Relaxed structures from a DFT study of S on C's site at the coherent twin boundary on (111) in C (Fd-3m)

They can include metastable forms and reference structures, such as a clean host or a free molecule. Learned potentials proposed many of the starting structures, and made any amorphous part.

A guest at one site (C431S), relaxed in r2SCAN:
432
Lattice="7.5515 -4.3599 0 0 8.7197 0 0 0 37.0507" pbc="T T T"
C 3.77 -2.177 1.494
C 6.291 -2.18 1.502
C 0 0 1.511
C 2.519 0.002 1.502
C 5.035 0 1.501
C 1.261 2.18 1.502
C 3.782 2.183 1.494
C 6.294 2.177 1.502
C 0 4.353 1.494
C 2.518 4.36 1.501
C 5.033 4.361 1.502
C 1.258 6.537 1.502
C 5.022 -2.9 2.004
C 1.261 -0.728 2.023
C 3.774 -0.725 2.014
C 6.292 -0.73 2.014
C 0 1.455 2.023
C 2.53 1.46 2.004
C 5.038 1.453 2.014
C 1.26 3.63 2.014
C 3.778 3.635 2.014
C 6.292 3.632 2.023
C 0 5.798 2.004
C 2.515 5.813 2.014
C 5.005 -2.889 3.531
C 2.548 1.47 3.53
C 0 5.778 3.531
C 1.266 -0.731 3.571
C 3.775 -0.722 3.558
C 6.289 -0.73 3.558
C 0 1.461 3.571
C 5.04 1.451 3.558
C 1.263 3.629 3.558
C 3.777 3.638 3.558
C 6.286 3.629 3.571
C 2.513 5.811 3.558
C 6.251 -3.609 4.057
C 2.52 -1.455 4.076
C 5.024 -1.447 4.068
C 3.787 0.732 4.068
C 6.293 0.714 4.068
C 1.301 0.751 4.057
C 0 2.909 4.076
C 2.528 2.913 4.068
C 5.032 2.905 4.076
C 1.26 5.074 4.068
C 3.765 5.092 4.068
C 0 7.218 4.057
C 6.107 -3.526 5.596
C 2.518 -1.454 5.62
C 5.014 -1.43 5.621
C 3.806 0.733 5.621
C 6.284 0.697 5.621
C 1.444 0.833 5.596
C 0 2.907 5.62
C 2.538 2.929 5.621
C 5.034 2.906 5.62
C 1.269 5.057 5.621
C 3.746 5.093 5.621
C 0.001 7.051 5.596
S 0 -0.001 5.839
C 3.765 -2.174 6.14
C 6.253 -2.142 6.149
C 2.57 0.016 6.149
C 5.035 0 6.136
C 6.281 2.126 6.149
C 1.299 2.217 6.149
C 3.787 2.186 6.14
C 0 4.347 6.14
C 2.518 4.359 6.136
C 4.982 4.376 6.149
C 1.272 6.486 6.149
C 3.77 -2.177 7.687
C 6.284 -2.178 7.691
C 2.524 0.006 7.691
C 5.035 0 7.686
C 1.268 2.182 7.691
C 3.782 2.183 7.687
C 6.296 2.17 7.691
C 0 4.352 7.687
C 2.517 4.359 7.686
C 5.028 4.366 7.691
C 1.256 6.53 7.691
C 0 0 7.789
C 5.03 -2.904 8.209
C 1.259 -0.727 8.216
C 3.776 -0.725 8.207
C 6.292 -0.728 8.207
C 0 1.453 8.216
C 2.522 1.456 8.209
C 5.036 1.452 8.207
C 1.26 3.632 8.207
C 3.776 3.635 8.207
C 6.293 3.633 8.216
C 0 5.807 8.209
C 2.516 5.812 8.207
C 5.034 -2.906 9.774
C 1.267 -0.732 9.783
C 3.777 -0.727 9.774
C 6.292 -0.726 9.774
C 0 1.462 9.783
C 2.518 1.453 9.774
C 5.034 1.452 9.774
C 1.259 3.634 9.774
C 3.775 3.633 9.774
C 6.285 3.628 9.783
C 0 5.812 9.774
C 2.518 5.812 9.774
C 3.776 -2.18 10.291
C 6.292 -2.178 10.294
C 0 0 10.296
C 2.52 -0.001 10.294
C 5.035 0 10.291
C 1.26 2.182 10.294
C 3.776 2.179 10.291
C 6.291 2.177 10.294
C 0 4.36 10.291
C 2.517 4.36 10.291
C 5.032 4.359 10.294
C 1.261 6.537 10.294
C 3.776 -2.18 11.831
C 6.292 -2.179 11.832
C 0 0 11.833
C 2.519 0 11.832
C 5.035 0 11.831
C 1.26 2.181 11.832
C 3.776 2.18 11.831
C 6.293 2.178 11.832
C 0 4.359 11.831
C 2.517 4.36 11.831
C 5.033 4.36 11.832
C 1.259 6.538 11.832
C 6.292 -3.633 12.345
C 2.518 -1.454 12.345
C 5.034 -1.453 12.345
C 1.259 0.727 12.345
C 3.777 0.727 12.345
C 6.293 0.726 12.345
C 0 2.907 12.345
C 2.518 2.907 12.345
C 5.034 2.906 12.345
C 1.259 5.086 12.345
C 3.775 5.086 12.345
C 0 7.265 12.345
C 6.293 -3.633 13.885
C 2.517 -1.454 13.885
C 5.034 -1.453 13.885
C 1.259 0.727 13.885
C 3.776 0.727 13.885
C 6.293 0.726 13.885
C 0 2.906 13.885
C 2.518 2.906 13.885
C 5.034 2.906 13.885
C 1.259 5.086 13.885
C 3.776 5.086 13.885
C 0 7.266 13.885
C 5.034 -2.907 14.398
C 1.259 -0.727 14.398
C 3.776 -0.727 14.398
C 6.293 -0.727 14.398
C 0 1.453 14.398
C 2.518 1.453 14.398
C 5.035 1.453 14.398
C 1.259 3.633 14.398
C 3.776 3.633 14.398
C 6.293 3.633 14.398
C 0 5.812 14.398
C 2.517 5.813 14.398
C 5.034 -2.907 15.938
C 1.259 -0.727 15.938
C 3.776 -0.727 15.938
C 6.293 -0.727 15.938
C 0 1.453 15.938
C 2.518 1.453 15.938
C 5.035 1.453 15.938
C 1.259 3.633 15.938
C 3.776 3.633 15.938
C 6.293 3.633 15.938
C 0 5.813 15.938
C 2.517 5.813 15.938
C 3.776 -2.18 16.451
C 6.293 -2.18 16.451
C 0 0 16.451
C 2.517 0 16.451
C 5.035 0 16.451
C 1.259 2.18 16.451
C 3.776 2.18 16.451
C 6.293 2.18 16.451
C 0 4.359 16.451
C 2.517 4.36 16.451
C 5.035 4.36 16.451
C 1.259 6.539 16.451
C 3.776 -2.18 17.991
C 6.293 -2.18 17.991
C 0 0 17.991
C 2.517 0 17.991
C 5.035 0 17.991
C 1.259 2.18 17.991
C 3.776 2.18 17.991
C 6.293 2.18 17.991
C 0 4.36 17.991
C 2.517 4.36 17.991
C 5.035 4.36 17.991
C 1.259 6.539 17.991
C 6.293 -3.634 18.504
C 2.517 -1.454 18.505
C 5.035 -1.454 18.505
C 1.259 0.726 18.504
C 3.776 0.726 18.505
C 6.293 0.726 18.505
C 0 2.906 18.505
C 2.517 2.906 18.505
C 5.035 2.906 18.505
C 1.259 5.086 18.505
C 3.776 5.086 18.505
C 0 7.266 18.504
C 6.293 -3.634 20.044
C 2.517 -1.454 20.044
C 5.035 -1.454 20.044
C 1.259 0.726 20.044
C 3.776 0.726 20.044
C 6.293 0.726 20.044
C 0 2.906 20.044
C 2.517 2.906 20.044
C 5.035 2.906 20.044
C 1.259 5.086 20.044
C 3.776 5.086 20.044
C 0 7.266 20.044
C 5.035 -2.907 20.558
C 1.259 -0.727 20.558
C 3.776 -0.727 20.558
C 6.293 -0.727 20.558
C 0 1.453 20.558
C 2.517 1.453 20.558
C 5.035 1.453 20.558
C 1.259 3.633 20.558
C 3.776 3.633 20.558
C 6.293 3.633 20.558
C 0 5.813 20.558
C 2.517 5.813 20.558
C 5.035 -2.907 22.098
C 1.259 -0.727 22.098
C 3.776 -0.727 22.097
C 6.293 -0.727 22.098
C 0 1.453 22.098
C 2.517 1.453 22.098
C 5.035 1.453 22.098
C 1.259 3.633 22.098
C 3.776 3.633 22.098
C 6.293 3.633 22.098
C 0 5.813 22.098
C 2.517 5.813 22.098
C 3.776 -2.18 22.611
C 6.293 -2.18 22.611
C 0 0 22.611
C 2.517 0 22.611
C 5.035 0 22.611
C 1.259 2.18 22.611
C 3.776 2.18 22.611
C 6.293 2.18 22.611
C 0 4.36 22.611
C 2.517 4.36 22.611
C 5.035 4.36 22.611
C 1.259 6.539 22.611
C 3.776 -2.18 24.15
C 6.293 -2.18 24.15
C 0 0 24.15
C 2.517 0 24.15
C 5.035 0 24.15
C 1.259 2.18 24.15
C 3.776 2.18 24.15
C 6.293 2.18 24.15
C 0 4.36 24.15
C 2.517 4.36 24.15
C 5.035 4.36 24.15
C 1.259 6.539 24.15
C 6.293 -3.634 24.664
C 2.517 -1.454 24.664
C 5.035 -1.454 24.664
C 1.259 0.726 24.664
C 3.776 0.726 24.664
C 6.293 0.726 24.664
C 0 2.906 24.664
C 2.517 2.906 24.664
C 5.035 2.906 24.664
C 1.259 5.086 24.664
C 3.776 5.086 24.664
C 0 7.266 24.664
C 6.293 -3.634 26.202
C 2.517 -1.454 26.202
C 5.035 -1.454 26.202
C 1.259 0.726 26.202
C 3.776 0.726 26.202
C 6.293 0.726 26.202
C 0 2.906 26.202
C 2.517 2.906 26.202
C 5.035 2.906 26.202
C 1.259 5.086 26.202
C 3.776 5.086 26.202
C 0 7.266 26.202
C 5.035 -2.907 26.719
C 1.259 -0.727 26.719
C 3.776 -0.727 26.719
C 6.293 -0.727 26.719
C 0 1.453 26.719
C 2.517 1.453 26.719
C 5.035 1.453 26.719
C 1.259 3.633 26.719
C 3.776 3.633 26.719
C 6.293 3.633 26.719
C 0 5.813 26.719
C 2.517 5.813 26.719
C 5.035 -2.907 28.283
C 1.259 -0.727 28.283
C 3.776 -0.727 28.283
C 6.293 -0.727 28.283
C 0 1.453 28.283
C 2.517 1.453 28.283
C 5.035 1.453 28.283
C 1.259 3.633 28.283
C 3.776 3.633 28.283
C 6.293 3.633 28.283
C 0 5.813 28.283
C 2.517 5.813 28.283
C 6.293 -3.634 28.8
C 2.517 -1.454 28.8
C 5.035 -1.454 28.8
C 1.259 0.726 28.8
C 3.776 0.726 28.8
C 6.293 0.726 28.8
C 0 2.906 28.8
C 2.517 2.906 28.8
C 5.035 2.906 28.8
C 1.259 5.086 28.8
C 3.776 5.086 28.8
C 0 7.266 28.8
C 6.293 -3.634 30.338
C 2.517 -1.454 30.339
C 5.035 -1.454 30.339
C 1.259 0.726 30.338
C 3.776 0.726 30.339
C 6.293 0.726 30.339
C 0 2.906 30.339
C 2.517 2.906 30.339
C 5.035 2.906 30.339
C 1.259 5.086 30.339
C 3.776 5.086 30.339
C 0 7.266 30.338
C 3.776 -2.18 30.852
C 6.293 -2.18 30.852
C 0 0 30.852
C 2.517 0 30.852
C 5.035 0 30.852
C 1.259 2.18 30.852
C 3.776 2.18 30.852
C 6.293 2.18 30.852
C 0 4.36 30.852
C 2.517 4.36 30.852
C 5.035 4.36 30.852
C 1.259 6.54 30.852
C 3.776 -2.18 32.392
C 6.293 -2.18 32.392
C 0 0 32.391
C 2.517 0 32.392
C 5.035 0 32.392
C 1.259 2.18 32.392
C 3.776 2.18 32.392
C 6.293 2.18 32.392
C 0 4.36 32.392
C 2.518 4.36 32.392
C 5.035 4.36 32.392
C 1.259 6.54 32.392
C 5.035 -2.907 32.905
C 1.259 -0.727 32.905
C 3.776 -0.727 32.905
C 6.293 -0.727 32.905
C 0 1.453 32.905
C 2.517 1.453 32.905
C 5.035 1.453 32.905
C 1.259 3.633 32.905
C 3.776 3.633 32.905
C 6.294 3.633 32.905
C 0 5.813 32.905
C 2.517 5.813 32.905
C 5.035 -2.907 34.445
C 1.258 -0.727 34.445
C 3.776 -0.727 34.445
C 6.293 -0.727 34.445
C 0 1.452 34.445
C 2.517 1.453 34.445
C 5.035 1.453 34.445
C 1.259 3.633 34.445
C 3.776 3.633 34.445
C 6.294 3.633 34.445
C 0 5.813 34.445
C 2.517 5.813 34.445
C 6.294 -3.634 34.959
C 2.517 -1.453 34.957
C 5.035 -1.454 34.958
C 1.259 0.726 34.959
C 3.776 0.726 34.958
C 6.293 0.726 34.958
C 0 2.905 34.957
C 2.518 2.906 34.958
C 5.036 2.907 34.957
C 1.259 5.086 34.958
C 3.776 5.086 34.958
C 0 7.267 34.959
C 6.294 -3.634 36.5
C 2.516 -1.453 36.496
C 5.034 -1.453 36.498
C 1.259 0.726 36.5
C 3.777 0.727 36.498
C 6.293 0.726 36.498
C 0 2.905 36.496
C 2.518 2.907 36.498
C 5.036 2.907 36.496
C 1.259 5.085 36.498
C 3.776 5.087 36.498
C 0 7.266 36.5
C 3.773 -2.178 37.008
C 6.293 -2.181 37.012
C 0 0 37.017
C 2.517 0 37.012
C 5.035 0 37.012
C 1.259 2.179 37.012
C 3.78 2.182 37.008
C 6.294 2.18 37.012
C 0 4.355 37.008
C 2.518 4.36 37.012
C 5.035 4.36 37.012
C 1.259 6.54 37.012

A guest at one site (C431S), relaxed in r2SCAN:
432
Lattice="7.5515 -4.3599 0 0 8.7197 0 0 0 37.0507" pbc="T T T"
C 6.29 -2.181 1.493
C 0 0 1.498
C 2.518 0.001 1.493
C 5.033 -0.001 1.494
C 7.55 -0.007 1.488
C 1.26 2.179 1.493
C 3.777 2.18 1.492
C 6.291 2.176 1.494
C 2.516 4.359 1.494
C 5.031 4.36 1.494
C 1.257 6.537 1.493
C 3.77 6.542 1.488
C 1.26 -0.727 2.009
C 3.773 -0.726 2.007
C 6.291 -0.73 2.006
C 7.55 1.441 1.997
C 0.001 1.454 2.009
C 2.522 1.456 2.003
C 5.034 1.452 2.009
C 1.259 3.63 2.007
C 3.774 3.633 2.009
C 6.291 3.632 2.009
C 2.513 5.812 2.006
C 5.023 5.817 1.997
C 3.774 -0.723 3.55
C 6.289 -0.73 3.548
C 7.549 1.43 3.527
C 2.523 1.456 3.539
C 1.261 3.629 3.55
C 6.286 3.629 3.549
C 2.513 5.811 3.548
C 5.013 5.822 3.527
C 1.266 -0.731 3.551
C 0 1.461 3.551
C 5.034 1.45 3.552
C 3.773 3.633 3.552
C 6.269 -3.604 4.029
C 0.013 7.231 4.029
C 2.518 -1.454 4.067
C 5.025 -1.448 4.062
C 1.274 0.735 4.064
C 3.777 0.728 4.067
C 6.288 0.714 4.063
C 0 2.907 4.067
C 2.519 2.907 4.067
C 5.031 2.904 4.066
C 1.259 5.074 4.062
C 3.763 5.088 4.063
C 6.15 -3.513 5.529
C 0.033 7.082 5.529
C 2.519 -1.451 5.611
C 5.014 -1.434 5.616
C 3.79 0.729 5.619
C 6.28 0.686 5.612
C 1.372 0.792 5.572
C 0.003 2.906 5.611
C 2.527 2.917 5.619
C 5.04 2.909 5.608
C 1.266 5.058 5.616
C 3.735 5.095 5.612
C 3.766 -2.175 6.132
C 6.272 -2.136 6.12
C 2.533 0.013 6.128
C 5.03 -0.003 6.13
C 6.291 2.132 6.119
C 1.278 2.187 6.128
C 3.784 2.184 6.132
C 0 4.348 6.132
C 2.513 4.357 6.13
C 4.992 4.382 6.119
C 1.286 6.499 6.12
S 7.317 4.224 6.232
C 3.776 -2.174 7.68
C 6.291 -2.175 7.686
C 2.529 0.01 7.687
C 5.04 0.002 7.68
C 1.274 2.184 7.687
C 3.789 2.187 7.68
C 6.309 2.177 7.685
C 0.006 4.356 7.68
C 2.522 4.363 7.68
C 5.04 4.374 7.685
C 1.262 6.535 7.686
C 0.043 0.024 7.882
C 5.034 -2.899 8.204
C 1.295 -0.722 8.248
C 3.783 -0.721 8.201
C 6.297 -0.724 8.201
C 0.022 1.481 8.248
C 2.53 1.46 8.203
C 5.045 1.455 8.201
C 1.268 3.636 8.201
C 3.783 3.641 8.201
C 0.006 5.809 8.204
C 2.521 5.815 8.201
C 6.295 3.634 8.259
C 5.039 -2.904 9.776
C 1.278 -0.733 9.802
C 3.783 -0.724 9.772
C 6.297 -0.722 9.773
C 0.005 1.472 9.802
C 2.523 1.456 9.774
C 5.039 1.454 9.773
C 1.265 3.637 9.772
C 3.779 3.636 9.773
C 6.282 3.626 9.81
C 0.005 5.815 9.776
C 2.523 5.814 9.773
C 3.781 -2.178 10.29
C 6.294 -2.172 10.301
C 0.004 0.002 10.312
C 2.528 0.003 10.3
C 5.039 0.003 10.289
C 1.267 2.187 10.3
C 3.781 2.182 10.29
C 6.295 2.176 10.303
C 0.005 4.363 10.29
C 2.522 4.362 10.289
C 5.032 4.363 10.303
C 1.267 6.536 10.301
C 3.78 -2.177 11.833
C 6.294 -2.175 11.838
C 0.005 0.003 11.842
C 2.525 0.004 11.837
C 5.039 0.002 11.832
C 1.266 2.184 11.837
C 3.781 2.182 11.832
C 6.297 2.177 11.839
C 0.005 4.362 11.833
C 2.522 4.362 11.832
C 5.034 4.364 11.839
C 1.264 6.538 11.838
C 2.522 -1.452 12.348
C 5.037 -1.45 12.348
C 3.782 0.729 12.348
C 6.297 0.727 12.349
C 0.005 2.91 12.348
C 2.523 2.91 12.348
C 5.038 2.908 12.349
C 1.263 5.087 12.348
C 3.778 5.09 12.349
C 6.296 -3.63 12.35
C 1.265 0.73 12.35
C 0.005 7.266 12.35
C 6.296 -3.631 13.889
C 2.522 -1.451 13.888
C 5.037 -1.451 13.888
C 1.264 0.729 13.889
C 3.781 0.729 13.888
C 6.297 0.727 13.888
C 0.004 2.909 13.888
C 2.522 2.909 13.888
C 5.038 2.908 13.888
C 1.263 5.087 13.888
C 3.779 5.089 13.888
C 0.004 7.267 13.889
C 5.037 -2.904 14.401
C 1.263 -0.725 14.401
C 3.78 -0.724 14.401
C 6.297 -0.725 14.401
C 0.004 1.455 14.401
C 2.522 1.456 14.401
C 5.039 1.455 14.401
C 1.263 3.635 14.401
C 3.78 3.635 14.401
C 6.297 3.635 14.401
C 0.004 5.814 14.401
C 2.521 5.815 14.401
C 5.038 -2.905 15.94
C 1.262 -0.725 15.94
C 3.779 -0.725 15.94
C 6.296 -0.725 15.94
C 0.004 1.455 15.94
C 2.521 1.455 15.94
C 5.038 1.455 15.94
C 1.262 3.635 15.94
C 3.779 3.635 15.94
C 6.296 3.635 15.94
C 0.004 5.814 15.94
C 2.521 5.815 15.94
C 3.779 -2.178 16.453
C 6.296 -2.178 16.453
C 0.004 0.002 16.453
C 2.521 0.002 16.453
C 5.038 0.002 16.453
C 1.262 2.181 16.453
C 3.779 2.182 16.453
C 6.296 2.181 16.453
C 0.004 4.361 16.453
C 2.521 4.361 16.453
C 5.038 4.362 16.453
C 1.262 6.541 16.453
C 3.779 -2.179 17.993
C 6.296 -2.179 17.993
C 0.003 0.001 17.992
C 2.52 0.001 17.993
C 5.038 0.001 17.993
C 1.262 2.181 17.993
C 3.779 2.181 17.993
C 6.296 2.181 17.993
C 0.003 4.361 17.993
C 2.52 4.361 17.993
C 5.038 4.361 17.993
C 1.262 6.541 17.993
C 6.296 -3.632 18.505
C 2.52 -1.452 18.506
C 5.037 -1.452 18.506
C 1.262 0.728 18.505
C 3.779 0.728 18.506
C 6.296 0.728 18.506
C 0.003 2.908 18.506
C 2.52 2.908 18.506
C 5.037 2.908 18.506
C 1.262 5.088 18.506
C 3.779 5.088 18.506
C 0.003 7.268 18.505
C 6.296 -3.632 20.045
C 2.52 -1.452 20.045
C 5.037 -1.452 20.045
C 1.261 0.728 20.045
C 3.778 0.728 20.045
C 6.296 0.728 20.045
C 0.003 2.908 20.045
C 2.52 2.908 20.045
C 5.037 2.908 20.045
C 1.261 5.088 20.045
C 3.778 5.088 20.045
C 0.003 7.268 20.045
C 5.037 -2.906 20.558
C 1.261 -0.726 20.558
C 3.778 -0.726 20.558
C 6.296 -0.726 20.558
C 0.003 1.454 20.558
C 2.52 1.454 20.558
C 5.037 1.454 20.558
C 1.261 3.634 20.558
C 3.778 3.634 20.558
C 6.296 3.634 20.558
C 0.003 5.814 20.558
C 2.52 5.814 20.558
C 5.037 -2.906 22.097
C 1.261 -0.726 22.097
C 3.778 -0.726 22.097
C 6.295 -0.726 22.097
C 0.002 1.454 22.097
C 2.519 1.454 22.097
C 5.037 1.454 22.097
C 1.261 3.634 22.097
C 3.778 3.634 22.097
C 6.295 3.634 22.097
C 0.002 5.814 22.097
C 2.519 5.814 22.097
C 3.778 -2.179 22.61
C 6.295 -2.179 22.61
C 0.002 0.001 22.61
C 2.519 0.001 22.61
C 5.037 0.001 22.61
C 1.261 2.181 22.61
C 3.778 2.181 22.61
C 6.295 2.181 22.61
C 0.002 4.361 22.61
C 2.519 4.361 22.61
C 5.037 4.361 22.61
C 1.261 6.541 22.61
C 3.778 -2.179 24.149
C 6.295 -2.179 24.149
C 0.002 0.001 24.149
C 2.519 0.001 24.149
C 5.036 0.001 24.149
C 1.26 2.181 24.149
C 3.778 2.181 24.149
C 6.295 2.181 24.149
C 0.002 4.36 24.149
C 2.519 4.36 24.149
C 5.036 4.36 24.149
C 1.26 6.54 24.149
C 6.295 -3.633 24.662
C 2.519 -1.453 24.662
C 5.036 -1.453 24.662
C 1.26 0.727 24.662
C 3.777 0.727 24.662
C 6.295 0.727 24.662
C 0.002 2.907 24.662
C 2.519 2.907 24.662
C 5.036 2.907 24.662
C 1.26 5.087 24.662
C 3.777 5.087 24.662
C 0.002 7.267 24.662
C 6.294 -3.633 26.2
C 2.519 -1.453 26.2
C 5.036 -1.453 26.2
C 1.26 0.727 26.2
C 3.777 0.727 26.2
C 6.294 0.727 26.2
C 0.001 2.907 26.2
C 2.519 2.907 26.2
C 5.036 2.907 26.2
C 1.26 5.087 26.2
C 3.777 5.087 26.2
C 0.001 7.267 26.2
C 5.036 -2.906 26.717
C 1.26 -0.726 26.717
C 3.777 -0.726 26.717
C 6.294 -0.726 26.717
C 0.001 1.454 26.717
C 2.518 1.454 26.717
C 5.036 1.454 26.717
C 1.26 3.633 26.717
C 3.777 3.633 26.717
C 6.294 3.633 26.717
C 0.001 5.813 26.717
C 2.518 5.813 26.717
C 5.035 -2.907 28.28
C 1.259 -0.727 28.28
C 3.777 -0.727 28.28
C 6.294 -0.727 28.28
C 0.001 1.453 28.28
C 2.518 1.453 28.28
C 5.035 1.453 28.28
C 1.259 3.633 28.28
C 3.777 3.633 28.28
C 6.294 3.633 28.28
C 0.001 5.813 28.28
C 2.518 5.813 28.28
C 6.294 -3.633 28.797
C 2.518 -1.453 28.797
C 5.035 -1.453 28.797
C 1.259 0.727 28.797
C 3.777 0.727 28.797
C 6.294 0.727 28.797
C 0.001 2.907 28.797
C 2.518 2.907 28.797
C 5.035 2.907 28.797
C 1.259 5.086 28.797
C 3.777 5.086 28.797
C 0.001 7.266 28.797
C 6.293 -3.633 30.334
C 2.518 -1.453 30.334
C 5.035 -1.454 30.334
C 1.259 0.726 30.334
C 3.776 0.726 30.334
C 6.293 0.726 30.334
C 0 2.906 30.334
C 2.518 2.906 30.334
C 5.035 2.906 30.334
C 1.259 5.086 30.334
C 3.776 5.086 30.334
C 0 7.266 30.334
C 3.776 -2.18 30.848
C 6.293 -2.18 30.848
C 0 0 30.847
C 2.517 0 30.848
C 5.035 0 30.848
C 1.259 2.18 30.848
C 3.776 2.18 30.848
C 6.293 2.18 30.848
C 0 4.36 30.848
C 2.518 4.36 30.848
C 5.035 4.36 30.848
C 1.259 6.54 30.848
C 3.776 -2.18 32.387
C 6.293 -2.18 32.387
C 0 0 32.386
C 2.517 0 32.387
C 5.034 0 32.387
C 1.259 2.179 32.387
C 3.776 2.179 32.387
C 6.293 2.179 32.387
C 0 4.359 32.387
C 2.517 4.359 32.387
C 5.034 4.359 32.387
C 1.259 6.539 32.387
C 5.034 -2.907 32.9
C 1.258 -0.727 32.9
C 3.776 -0.727 32.9
C 6.293 -0.727 32.9
C 0 1.453 32.9
C 2.517 1.453 32.9
C 5.034 1.453 32.9
C 1.259 3.633 32.9
C 3.776 3.633 32.9
C 6.293 3.633 32.9
C 0 5.813 32.9
C 2.517 5.813 32.9
C 3.775 -0.727 34.439
C 6.292 -0.728 34.439
C 0 1.452 34.439
C 2.517 1.453 34.439
C 5.034 1.453 34.439
C 1.258 3.632 34.439
C 3.775 3.633 34.439
C 6.293 3.633 34.439
C 0 5.812 34.439
C 2.517 5.812 34.439
C 5.034 5.812 34.439
C 1.258 7.993 34.439
C 5.034 -1.454 34.952
C 1.258 0.726 34.952
C 3.775 0.726 34.952
C 6.292 0.726 34.952
C 0 2.905 34.951
C 2.517 2.906 34.952
C 5.034 2.906 34.952
C 1.258 5.086 34.952
C 3.775 5.086 34.952
C 6.293 5.085 34.952
C -0.001 7.266 34.952
C 2.516 7.266 34.951
C 5.033 -1.454 36.491
C 1.258 0.726 36.492
C 3.775 0.726 36.491
C 6.292 0.725 36.491
C -0.001 2.904 36.49
C 2.517 2.906 36.491
C 5.034 2.906 36.49
C 7.55 2.906 36.493
C 1.258 5.085 36.491
C 3.774 5.086 36.491
C 6.292 5.085 36.493
C 2.515 7.266 36.49
C 6.292 -2.181 37.004
C 2.516 -0.001 37.004
C 5.033 -0.001 37.005
C 7.551 -0.004 37.002
C 1.258 2.179 37.004
C 3.777 2.18 37.004
C 6.292 2.179 37.005
C 2.516 4.359 37.005
C 5.033 4.359 37.005
C 1.257 6.539 37.004
C 3.772 6.54 37.002
C -0.001 8.719 37.007
